Relaxed structures: NaTaO3/Ba0.5Sr0.5TiO3 on Ba0.5Sr0.5TiO3(001)

Each layer is strained to the substrate's lattice, and an alloy is one ordered cell. In a superlattice, the layers' middles were held while the interfaces relaxed.

Bulk NaTaO3, strained in its (001) plane, started from a⁻a⁻c⁻ tilts (NaTaO3), relaxed in r2SCAN:
{"group": "Imma", "cell": {"a": 5.586, "b": 7.728, "c": 5.586}, "sites": [["Na", "4e", 0, 0.25, 0.5084], ["O", "4e", 0, 0.25, 0.0727], ["O", "8g", 0.25, 0.0372, 0.75], ["Ta", "4a", 0, 0, 0]]}

A superlattice of the two layers (5 Ba, 13 Na, 72 O, 6 Sr, 13 Ta and 11 Ti atoms), relaxed in r2SCAN:
120
Lattice="5.586 0 0 0 5.586 0 0 0 46.8635" pbc="T T T"
O 4.273 1.428 0.158
O 4.234 4.184 0.153
Ba 2.778 0.01 1.992
O 2.696 2.781 1.97
Sr 5.567 2.826 2.021
O 0.076 5.564 2.004
Ti 5.583 0.077 3.927
O 4.211 1.387 3.926
O 4.193 4.125 3.927
O 1.369 1.39 3.991
Ti 2.772 2.859 3.984
O 1.379 4.127 3.992
Ba 2.792 0.012 5.934
O 2.812 2.784 5.928
Sr 5.577 2.819 5.942
O 5.57 5.567 5.935
Ti 0 0 7.898
O 1.375 1.418 7.898
O 4.211 1.418 7.899
Ti 2.793 2.793 7.898
O 1.375 4.168 7.898
O 4.211 4.168 7.898
O 0 0 9.873
Ba 2.793 0 9.873
Sr 0 2.793 9.873
O 2.793 2.793 9.873
Ti 0 0 11.847
O 1.375 1.418 11.848
O 4.211 1.418 11.847
Ti 2.793 2.793 11.847
O 1.375 4.168 11.848
O 4.211 4.168 11.847
O 0 0 13.822
Ba 2.793 0 13.822
Sr 0 2.793 13.822
O 2.793 2.793 13.822
Ti 0.07 0.016 15.796
O 1.334 1.409 15.783
O 4.176 1.422 15.818
Ti 2.857 2.809 15.8
O 1.338 4.17 15.772
O 4.171 4.158 15.814
Ba 2.807 0.027 17.793
Sr 0.031 2.84 17.752
O 2.708 2.791 17.77
O 0.039 5.55 17.773
O 4.253 1.411 19.648
Ti 0.001 0.113 19.733
Ti 2.819 2.895 19.737
O 4.209 4.129 19.681
O 1.386 1.358 19.825
O 1.401 4.126 19.832
Na 2.829 0.07 21.507
Sr 0.012 2.842 21.556
O 5.353 0.002 21.709
O 2.979 2.702 21.712
O 1.558 4.351 23.397
O 1.187 1.591 23.493
Ta 2.813 2.74 23.649
Ta 0.043 5.549 23.633
O 4.373 3.994 23.809
O 4.014 1.225 23.878
O 0.342 0.024 25.59
Na 0.002 2.633 25.608
O 2.452 2.905 25.59
Na 2.834 5.413 25.598
O 4.049 1.259 27.25
O 4.33 4.051 27.279
Ta 2.803 2.71 27.519
Ta 0.02 5.5 27.527
O 1.262 1.532 27.758
O 1.529 4.322 27.8
Na 2.777 0.028 29.471
Na 0.029 2.815 29.462
O 3.174 2.754 29.457
O 5.202 5.57 29.458
O 1.3 1.492 31.118
O 1.493 4.285 31.118
Ta 0 0 31.391
Ta 2.793 2.793 31.391
O 4.093 1.301 31.664
O 4.286 4.094 31.664
O 0.389 0.039 33.325
Na 5.55 2.721 33.325
O 2.404 2.832 33.325
Na 2.829 5.514 33.325
O 4.093 1.301 34.986
O 4.286 4.094 34.986
Ta 0 0 35.259
Ta 2.793 2.793 35.259
O 1.3 1.492 35.532
O 1.493 4.285 35.532
Na 2.757 0.072 37.193
O 3.182 2.754 37.193
Na 0.036 2.865 37.193
O 5.197 5.547 37.193
O 1.262 1.539 38.85
O 1.53 4.332 38.853
Ta 2.785 2.714 39.114
Ta 0.006 5.507 39.13
O 4.045 1.268 39.393
O 4.329 4.059 39.395
O 2.412 2.883 41.044
O 0.371 0.095 41.053
Na 5.541 2.597 41.061
Na 2.828 5.394 41.058
O 4.029 1.257 42.737
O 4.343 4.052 42.731
Ta 2.763 2.697 42.957
Ta 0.011 5.486 42.994
O 1.235 1.569 43.227
O 1.558 4.36 43.216
O 3.115 2.8 44.901
Na 2.768 5.55 44.945
O 5.297 5.585 44.928
Na 5.547 2.729 44.992
O 1.447 1.366 46.746
Ta 2.765 2.788 46.806
O 1.41 4.172 46.76
Ti 5.506 5.582 46.798
